Relaxed structures from a DFT study of gaseous CH3CF2CH3; name: 2,2-difluoropropane

They can include metastable forms and fragments. An ion may have rearranged or come apart. Learned potentials proposed many of the starting structures.

The neutral form of the molecule with SMILES CC(F)(F)C (3 C, 2 F and 6 H atoms, singlet), relaxed in ωB97X-D3(BJ):
11
pbc="F F F"
C -1.237 -0.069 0.419
C -0.037 -0.223 -0.486
F 0.108 -1.556 -0.803
F -0.298 0.415 -1.678
C 1.274 0.29 0.061
H -2.118 -0.472 -0.081
H -1.07 -0.612 1.351
H -1.399 0.987 0.642
H 2.059 0.126 -0.678
H 1.194 1.357 0.273
H 1.525 -0.242 0.98

The cation of the molecule with SMILES CC(F)(F)C (3 C, 2 F and 6 H atoms, charge +1, doublet), relaxed in ωB97X-D3(BJ):
11
pbc="F F F"
C -1.192 -0.433 0.334
C -0.022 -0.417 -0.603
F 0.711 -1.482 -0.674
F -0.183 0.135 -1.762
C 1.193 0.812 0.228
H -1.9 -1.132 -0.133
H -0.901 -0.814 1.311
H -1.651 0.552 0.401
H 1.976 0.759 -0.525
H 0.59 1.715 0.252
H 1.378 0.306 1.171

The neutral form of the molecule with SMILES C[C](C)F (3 C, 1 F and 6 H atoms, doublet), relaxed in ωB97X-D3(BJ):
10
pbc="F F F"
C 1.32 -0.013 0.011
C -0.055 -0.361 -0.429
C -1.283 0.031 0.31
F -0.21 -0.309 -1.782
H 1.439 -0.222 1.076
H 1.534 1.054 -0.151
H 2.062 -0.59 -0.546
H -2.151 -0.518 -0.062
H -1.164 -0.178 1.375
H -1.492 1.106 0.196

The cation of the molecule with SMILES C[C](C)F (3 C, 1 F and 6 H atoms, charge +1, singlet), relaxed in ωB97X-D3(BJ):
10
pbc="F F F"
C -1.286 -0.03 0.233
C 0.102 -0.45 0.168
C 1.222 0.321 -0.342
F 0.365 -1.617 0.603
H -1.725 -0.371 -0.724
H -1.375 1.056 0.258
H -1.825 -0.531 1.039
H 1.6 0.874 0.538
H 2.028 -0.319 -0.704
H 0.895 1.066 -1.069

The anion of the molecule with SMILES C[C](C)F (3 C, 1 F and 6 H atoms, charge -1, singlet), relaxed in ωB97X-D3(BJ):
10
pbc="F F F"
C 1.238 -0.044 0.03
C -0.059 -0.704 -0.386
C -1.205 0.02 0.288
F -0.199 -0.291 -1.816
H 1.416 -0.232 1.096
H 1.228 1.065 -0.122
H 2.095 -0.444 -0.522
H -2.178 -0.334 -0.069
H -1.164 -0.164 1.37
H -1.171 1.128 0.131
